Relaxed structures: amorphous Hf43Al38La19 oxide

A learned potential made each cell by melting and quenching, and DFT then relaxed it at 0 K.

A cell of the glass, with its volume free (Al15Hf16La7O65), relaxed in r2SCAN+rVV10:
103
Lattice="10.9686 0 0 0 10.9686 0 0 0 10.9686" pbc="T T T"
O 8.525 9.668 0.045
O 4.716 3.533 0.228
Hf 3.139 2.17 0.277
Al 5.966 0.357 0.518
O 7.596 4.707 0.527
O 1.309 3.48 0.616
O 10.239 5.839 0.672
O 1.527 0.901 0.78
O 5.349 6.91 0.878
O 7.176 1.506 1.056
O 4.48 0.999 1.225
O 9.893 2.055 1.219
O 0.047 9.478 1.245
Hf 9.42 4.068 1.26
Hf 3.451 7.731 1.34
O 6.1 9.812 1.313
O 8.189 7.426 1.454
O 2.032 6.361 1.551
Al 7.697 9.171 1.694
Al 6.617 6.843 2.095
Hf 1.674 4.533 2.241
O 2.624 9.313 2.267
O 3.175 3.096 2.39
La 10.686 7.376 2.43
La 5.677 3.084 2.493
Hf 1.122 10.757 2.496
Hf 8.473 1.285 2.599
O 8.725 10.156 2.739
O 8.286 3.341 2.905
O 10.7 4.754 2.867
O 6.396 5.5 3.213
O 6.691 8.305 3.171
La 4.569 10.493 3.34
O 4.077 7.271 3.402
O 2.533 0.744 3.507
O 6.583 1.047 3.456
O 10.444 0.963 3.594
O 1.268 6.954 4.174
O 0.316 9.66 4.214
O 1.866 4.259 4.309
Al 9.59 10.306 4.328
Hf 2.842 2.45 4.575
O 4.539 4.019 4.589
Al 2.795 7.656 4.6
La 8.147 4.723 4.829
Hf 5.023 5.964 4.751
Al 7.013 8.711 4.823
O 9.748 6.489 4.949
O 8.538 0.678 5.038
O 4.64 1.513 4.958
O 8.716 8.963 5.156
O 3.029 9.297 5.187
Al 6.721 0.899 5.295
Hf 0.513 5.387 5.284
O 6.079 10.1 5.329
O 1.186 1.853 5.505
O 7.084 2.772 5.471
Hf 10.252 1.859 5.614
O 10.124 3.863 5.612
O 6.499 7.237 5.637
O 3.432 6.52 5.826
Al 9.502 7.775 6.17
Hf 1.311 9.941 6.202
Hf 5.303 3.038 6.363
O 5.845 5.074 6.503
O 10.601 0.063 6.663
O 0.056 8.375 6.716
O 3.214 2.974 6.799
O 5.945 1.107 7.113
O 0.978 5.836 7.146
O 2.54 0.31 7.172
La 4.44 9.883 7.311
O 8.566 7.113 7.476
O 9.408 2.067 7.692
Hf 6.642 6.597 7.655
O 2.268 8.875 7.739
La 3.328 5.248 7.951
O 5.066 7.825 8.019
Al 9.6 0.316 8.089
Al 2.8 1.761 8.081
O 8.329 10.161 8.194
O 5.248 3.34 8.393
Hf 1.051 7.532 8.404
O 7.804 4.841 8.603
Al 5.814 1.53 8.83
Al 8.648 3.24 8.786
O 4.045 1.341 9.348
O 1.773 2.408 9.342
O 5.426 5.846 9.34
O 2.28 6.397 9.416
O 7.248 2.412 9.481
O 6.92 8.01 9.641
Al 7.458 9.712 9.589
O 10.485 0.244 9.676
O 10.647 8.26 9.704
O 6.159 10.92 9.748
Al 5.201 7.532 9.997
O 9.814 3.545 10.081
Hf 6.226 4.158 10.063
La 8.887 6.618 10.095
O 3.833 8.474 10.536
Hf 0.18 2.032 10.556
Al 10.274 9.709 10.653

A cell of the glass, with its volume free (Al13Hf16La7O62), relaxed in r2SCAN+rVV10:
98
Lattice="10.7559 0 0 0 10.7559 0 0 0 10.7559" pbc="T T T"
O 5.177 9.027 0.059
O 8.062 7.32 0.254
O 4.205 1.525 0.483
O 0.439 6.838 0.659
Al 1.414 8.33 0.718
O 1.975 2.886 0.795
La 6.026 3.772 0.754
O 8.345 3.116 1.117
O 2.949 7.643 1.082
La 2.605 5.151 1.178
Al 4.676 7.856 1.268
Al 0.966 0.52 1.42
O 5.35 6.177 1.352
Al 8.398 1.388 1.487
O 6.768 0.609 1.598
Hf 9.297 6.416 1.711
O 0.767 9.547 1.757
Al 3.412 2.084 1.949
O 10.168 1.196 1.983
O 10.266 4.668 2.106
O 4.105 3.691 2.295
O 7.733 5.159 2.435
O 2.089 1.129 2.609
Al 8.786 3.698 2.766
Al 6.446 6.535 2.788
O 7.879 7.665 2.813
O 5.209 8.065 2.958
O 4.473 1.116 3.133
O 10.517 6.96 3.219
O 8.033 1.918 3.28
Al 6.265 1.145 3.491
O 2.066 5.14 3.551
O 9.474 10.028 3.937
O 2.996 9.553 4.012
O 10.025 3.347 4.059
Hf 9.917 1.298 4.237
Hf 0.269 5.228 4.211
La 0.851 8.849 4.163
O 6.521 10.277 4.244
O 6.043 5.764 4.329
Hf 2.921 0.784 4.501
Hf 7.957 8.83 4.466
O 5.868 2.555 4.596
La 4.156 4.416 4.595
Hf 4.808 9.01 4.704
O 0.919 0.53 4.848
O 8.822 6.761 5.249
O 2.779 2.619 5.334
O 0.855 6.804 5.648
O 6.401 8.028 5.573
O 8.078 3.978 5.819
O 3.821 7.697 5.913
O 4.305 0.082 6.021
Al 6.67 2.999 6.039
O 9.161 1.103 6.084
Hf 7.07 6.054 6.059
O 0.222 4.131 6.281
O 8.736 8.991 6.394
O 5.744 4.449 6.666
Al 9.745 10.356 6.749
O 0.437 9.273 6.786
O 2.975 4.941 6.875
Hf 9.969 7.351 6.859
Hf 1.858 3.205 7.049
Al 9.368 4.007 6.999
O 6.464 1.681 7.208
Hf 2.472 6.943 7.184
Al 4.722 1.196 7.379
O 8.855 5.64 7.529
O 1.881 1.221 7.836
O 3.929 2.741 7.906
O 6.606 6.912 7.895
O 2.712 8.84 8.13
O 0.754 6.556 8.207
La 5.07 8.678 8.267
O 9.15 2.963 8.39
Hf 4.662 4.738 8.422
Hf 1.293 10.172 8.524
O 9.854 10.73 8.459
Hf 7.987 1.326 8.67
O 3.904 6.565 8.656
O 9.325 7.756 8.822
O 4.391 0.346 8.906
O 1.454 3.494 9.029
O 7.081 10.218 9.21
Hf 7.887 6.203 9.323
O 6.436 4.828 9.503
Hf 2.852 2.126 9.741
Al 10.698 6.886 9.69
O 6.559 1.988 9.899
O 0.657 8.743 9.922
O 3.939 4.016 10.16
O 9.622 5.416 10.162
O 1.461 0.583 10.412
La 9.021 9.466 10.42
O 8.918 1.025 10.542
Hf 5.665 0.263 10.611
La 10.387 3.178 10.554

A cell of the glass, with its volume free (Al15Hf16La7O65), relaxed in r2SCAN+rVV10:
103
Lattice="10.8074 0 0 0 10.8074 0 0 0 10.8074" pbc="T T T"
Hf 6.256 4.694 0.065
O 2.526 5.688 0.383
O 6.775 6.669 0.356
O 7.858 9.173 0.524
O 0.598 1.99 0.565
O 10.779 4.719 0.569
Al 5.467 1.106 1.151
O 5.922 2.805 1.205
O 3.862 8.773 1.253
O 0.882 10.131 1.294
Hf 9.913 9.048 1.442
La 9.261 2.838 1.484
O 0.62 7.464 1.647
O 7.68 4.595 1.707
O 2.488 3.567 1.847
O 4.978 5.126 1.792
O 3.763 0.762 1.86
Al 3.259 5.206 1.884
O 9.117 0.062 2.199
La 6.162 8.027 2.231
O 6.188 10.789 2.268
O 8.689 7.348 2.621
Al 3.641 9.886 2.589
Al 3.198 2.208 2.705
Al 8.272 5.693 2.961
Hf 6.149 3.848 3.122
O 2.462 6 3.226
O 7.602 2.321 3.393
O 10.377 2.508 3.411
Hf 7.594 0.267 3.56
O 4.601 2.744 3.594
Hf 1.31 7.643 3.579
O 10.442 8.987 3.564
O 6.61 5.916 3.666
O 4.786 9.186 3.723
O 2.258 9.598 3.723
La 0.351 0.434 3.764
O 9.217 4.615 3.964
O 2.261 1.815 4.118
La 0.908 4.22 4.098
O 7.416 9.057 4.294
O 10.779 6.654 4.609
Hf 9.087 7.897 4.76
O 9.024 0.82 5.059
Hf 8.672 2.972 5.185
O 6.806 3.911 5.179
O 6.363 0.284 5.292
Al 5.592 9.288 5.333
Al 6.226 5.708 5.476
O 2.375 7.712 5.492
Al 2.518 9.46 5.537
La 4.316 1.511 5.614
O 4.465 5.045 5.594
O 8.029 6.524 5.818
O 5.398 7.455 5.765
O 0.038 2.938 6.033
Al 3.206 6.223 6.036
O 4.026 10.05 6.069
O 1.84 5.046 6.226
O 1.207 10.416 6.259
O 9.244 9.022 6.427
Hf 8.031 10.742 6.732
O 7.751 2.015 6.979
O 6.258 9.369 7.115
O 9.086 4.184 7.152
Hf 0.651 1.46 7.303
O 2.61 2.015 7.279
O 6.339 5.568 7.401
Hf 0.39 4.64 7.51
O 9.829 0.418 7.693
Hf 8.39 5.987 7.765
O 3.676 6.561 7.757
Hf 5.618 7.451 7.789
La 4.554 3.932 7.94
O 4.823 1.272 8.023
O 10.367 6.466 8.018
La 10.703 9.118 8.21
Hf 8.144 2.932 8.736
O 7.547 7.602 8.693
O 7.64 10.521 8.727
O 0.33 3.022 8.758
Hf 5.57 10.45 8.845
Al 3.105 1.218 8.878
O 1.36 0.459 9.1
O 1.646 5.193 9.084
O 6.278 3.274 9.291
O 4.871 8.507 9.37
O 8.174 4.849 9.548
Al 3.103 6.253 9.472
O 3.182 2.727 9.808
O 4.687 5.426 9.754
O 2.161 7.838 9.801
O 3.667 10.623 9.826
O 8.571 1.777 10.308
O 9.896 10.265 10.35
Al 8.108 0.01 10.415
Al 7.942 7.671 10.393
Al 3.443 8.973 10.383
O 9.726 7.619 10.497
O 6.25 0.394 10.57
Hf 1.563 3.553 10.6
Al 0.567 0.382 10.723
Hf 0.567 6.485 10.746

A cell of the glass, with its volume free (Al13Hf16La7O62), relaxed in r2SCAN+rVV10:
98
Lattice="10.8462 0 0 0 10.8462 0 0 0 10.8462" pbc="T T T"
O 4.705 1.94 0.044
O 8.721 5.439 0.113
O 3.827 7.642 0.432
Al 8.179 0.787 0.563
La 2.45 2.469 0.63
La 9.488 7.613 0.811
O 1.159 0.215 0.86
O 0.55 3.918 0.868
Hf 2.521 9.331 1.094
Al 7.835 4.069 1.16
O 3.411 4.759 1.155
Al 5.208 0.795 1.27
O 0.836 6.631 1.348
O 6.749 0.04 1.49
Hf 4.847 5.964 1.516
O 9.098 10.198 1.457
O 3.844 10.616 1.488
O 8.233 2.295 1.616
O 6.404 4.766 1.933
Al 10.74 10.622 2.007
O 0.621 9.04 2.226
O 7.581 7.847 2.272
Hf 0.146 4.948 2.536
O 8.977 4.442 2.554
O 5.176 1.731 2.788
O 2.889 8.278 2.932
Hf 7.661 9.684 2.899
O 10.441 1.085 3.096
Al 1.208 7.5 3.079
O 2.333 1.994 3.29
O 10.08 6.798 3.289
O 5.015 6.71 3.395
Hf 8.901 2.513 3.625
O 1.712 5.76 3.634
Al 3.918 2.347 3.85
La 7.349 5.936 3.764
O 5.788 9.851 3.811
Al 5.941 0.734 4.049
O 7.664 0.874 4.125
O 10.827 3.514 4.065
Hf 4.37 8.461 4.334
O 4.212 3.944 4.362
O 8.957 9.302 4.405
Hf 0.863 1.647 4.657
Al 9.922 7.818 4.807
O 0.857 7.991 4.806
O 7.878 3.781 4.88
Hf 3.057 5.371 5.142
O 4.804 1.408 5.215
O 0.497 10.554 5.292
O 3.275 10.011 5.362
O 9.777 1.78 5.584
O 8.717 6.597 5.594
Al 1.678 9.277 5.699
O 3.396 7.365 5.754
O 5.96 7.867 5.772
Hf 9.48 10.673 6.14
O 2.186 1.551 6.209
La 5.947 3.476 6.298
O 1.853 4.397 6.332
La 10.097 4.471 6.335
Al 3.754 0.737 6.528
O 4.631 5.34 6.458
O 9.825 8.525 6.524
Hf 7.751 7.837 6.91
Al 4.843 6.984 6.971
O 7.639 9.882 7.034
O 1.636 8.974 7.45
O 6.537 1.625 7.662
O 4.089 2.207 7.74
O 4.359 10.375 7.759
Hf 2.169 2.965 7.863
O 0.117 3.111 7.866
O 6.364 6.828 7.99
O 10.249 10.62 7.97
O 8.617 4.539 8.062
Hf 10.649 8.078 8.314
Al 3.124 9.203 8.375
Hf 6.381 10.566 8.421
O 5.865 4.305 8.507
O 3.973 7.627 8.494
O 0.497 6.299 8.586
O 8.708 7.408 8.712
O 1.643 1.554 9.34
Hf 7.356 5.504 9.277
Hf 5.859 2.543 9.368
O 2.584 4.001 9.487
Hf 0.415 0.056 9.704
O 6.005 9.154 9.715
La 9.925 3.392 9.808
Al 5.083 7.732 9.941
O 2.424 9.608 9.909
O 7.076 0.847 9.961
O 10.737 8.895 10.128
La 2.105 5.998 10.278
O 7.337 3.555 10.356
O 9.721 1.112 10.457
O 5.92 6.349 10.618

A cell of the glass, with its volume free (Al15Hf16La7O65), relaxed in r2SCAN+rVV10:
103
Lattice="10.8131 0 0 0 10.8131 0 0 0 10.8131" pbc="T T T"
Hf 3.33 3.954 0.013
O 1.342 9.557 0.135
Hf 10.571 5.732 0.318
La 3.038 0.364 0.363
O 8.799 6.963 0.427
La 7.034 5.256 0.626
O 1.338 4.439 0.814
O 8.17 9.568 1.114
La 10.456 0.077 1.314
O 3.722 2.447 1.313
O 4.639 4.907 1.34
O 2.978 7.339 1.281
Al 4.725 7.787 1.304
La 6.169 1.921 1.355
O 10.663 2.5 1.547
O 9.31 4.853 1.677
O 4.342 9.439 1.72
O 0.548 6.996 1.751
O 1.687 0.675 2.304
O 8.444 1.231 2.301
O 5.511 6.971 2.692
Al 1.951 7.31 2.832
Al 7.917 10.326 2.762
O 6.277 0.092 2.889
Hf 9.221 3.068 2.9
O 7.251 3.801 2.881
La 9.368 7.293 2.929
La 1.676 3.225 2.99
Al 4.54 5.392 3.051
Al 4.823 10.069 3.237
O 9.66 9.813 3.302
O 2.976 6.107 3.669
O 1.781 8.85 3.767
O 3.782 0.463 3.971
O 10.782 1.64 3.962
O 3.808 3.798 3.967
O 10.6 4.287 3.962
O 7.818 6.169 4.132
Hf 1.672 0.145 4.205
O 7.672 8.956 4.173
O 0.305 6.809 4.528
O 4.906 8.954 4.63
Hf 6.377 7.485 4.684
O 5.42 5.52 4.762
O 6.124 2.5 4.867
Hf 7.229 4.341 4.964
Hf 4.203 2.155 5.125
O 8.654 2.846 5.085
Al 9.189 9.711 5.098
O 2.13 1.856 5.383
O 0.135 10.347 5.435
Hf 3.51 5.442 5.667
Hf 1.006 8.293 5.701
O 8.473 0.339 5.832
Hf 10.608 5.113 5.83
Hf 10.211 1.612 5.865
Al 4.281 9.819 6.019
O 2.532 10.026 6.062
O 2.687 7.258 6.233
O 9.641 8.458 6.241
O 5.137 0.567 6.374
O 1.802 4.868 6.415
O 8.666 5.32 6.402
Hf 7.088 1.709 6.542
O 10.785 3.292 6.731
O 4.123 3.523 6.693
O 6.571 7.271 6.677
O 6.712 3.754 6.967
O 0.205 6.638 7.249
O 4.601 9.043 7.529
O 4.283 5.882 7.592
Al 7.766 6.274 7.568
O 0.525 0.731 7.709
Al 1.875 10.356 7.706
La 2.052 2.852 7.798
O 1.035 8.824 7.847
O 8.907 1.848 7.904
Al 5.351 4.358 8.001
Al 10.12 8.155 7.963
Hf 2.059 6.488 8.168
O 6.529 1.374 8.378
O 3.173 0.316 8.602
O 8.734 7.271 8.639
Hf 5.231 7.482 8.647
Al 9.883 0.514 8.68
Hf 5.268 10.776 8.669
O 6.54 5.693 8.77
O 6.525 9.165 9.036
O 2.288 4.796 9.145
O 9.477 9.66 9.098
O 3.292 7.65 9.449
Al 8.841 2.806 9.475
O 4.729 3.647 9.491
O 10.104 4.073 9.834
O 0.783 6.977 9.837
O 10.01 1.516 10.126
O 1.903 2.352 10.165
Hf 8.023 8.572 10.212
O 5.262 0.425 10.582
O 7.558 3.144 10.588
O 5.848 7.448 10.749
Al 1.974 7.951 10.739
Al 0.384 2.967 10.768

A cell of the glass, with its volume free (Al13Hf16La7O62), relaxed in r2SCAN+rVV10:
98
Lattice="10.8573 0 0 0 10.8573 0 0 0 10.8573" pbc="T T T"
O 3.377 8.675 0.114
O 3.449 0.601 0.244
O 0.626 1.551 0.304
O 9.24 4.883 0.337
O 7.203 8.181 0.297
Al 8.416 6.733 0.428
O 8.369 0.051 0.584
O 2.694 3.398 0.692
La 0.729 5.098 0.808
Al 7.196 9.721 1.133
O 5.553 10.402 1.061
Hf 9.682 1.516 1.281
O 4.777 4.714 1.411
O 7.199 5.805 1.447
O 0.64 8.594 1.425
Al 2.48 8.457 1.624
O 2.614 6.729 1.887
O 9.556 6.674 1.922
O 8.074 2.452 2.115
Hf 4.001 0.388 2.319
O 10.405 3.579 2.317
Hf 8.482 4.437 2.26
O 5.055 2.163 2.438
Hf 3.593 3.51 2.59
Hf 5.713 6.084 2.74
O 10.239 0.334 2.791
Al 10.57 7.768 2.778
O 5.215 7.984 2.784
O 2.71 9.763 2.769
O 7.518 9.71 2.918
O 2.635 1.722 3.06
O 1.839 4.493 3.261
O 6.741 4.164 3.534
Al 2.542 6.157 3.534
Al 9.076 10.254 3.656
O 4.151 5.147 3.833
O 0.752 6.777 3.804
Al 5.961 9.205 3.755
O 5.132 10.754 3.93
La 6.713 1.801 3.973
O 9.861 8.741 4.078
O 9.137 4.945 4.222
Hf 0.137 4.167 4.318
O 6.937 6.508 4.315
La 1.455 0.422 4.667
Al 7.52 4.889 4.947
O 8.582 0.369 5.022
O 0 2.369 5.025
O 2.943 7.033 5.01
O 6.31 8.954 5.441
La 8.174 7.843 5.749
O 7.85 3.014 5.817
Hf 1.106 7.321 5.814
O 0.517 5.275 5.984
O 1.63 9.272 5.967
O 3.138 0.959 6.192
La 4.315 5.681 6.323
Hf 9.409 1.667 6.388
O 5.142 3.37 6.448
O 6.98 5.347 6.576
La 4.603 9.94 6.799
O 0.26 0.57 7.123
Al 6.737 3.657 7.081
O 2.7 4.008 7.171
O 10.462 8.153 7.244
O 2.128 6.677 7.477
Hf 3.746 2.273 7.589
O 10.195 3.153 7.685
O 5.359 1.001 7.83
O 4.79 7.58 7.769
Hf 0.966 9.65 7.905
Hf 1.076 4.828 8.004
O 7.892 8.145 7.985
O 8.757 0.908 8.086
O 10.087 5.785 8.332
O 2.936 9.535 8.411
Al 9.392 7.371 8.622
O 7.331 3.409 8.663
O 2.068 1.81 8.942
Hf 10.777 1.632 9.091
Hf 3.103 7.543 9.154
Hf 9.041 4.286 9.296
Hf 6.378 7.662 9.272
O 4.571 3.157 9.355
O 5.624 9.604 9.373
La 7.038 1.171 9.508
O 1.163 8.13 9.485
O 7.834 6.161 9.571
O 10.839 10.398 9.613
O 0.37 3.861 9.709
O 2.353 5.58 9.753
O 4.832 6.458 9.962
O 9.163 2.336 10.245
O 9.625 7.809 10.328
Hf 4.065 4.661 10.43
Al 0.081 8.915 10.611
Al 4.4 10.042 10.551
Al 2.292 1.854 10.701
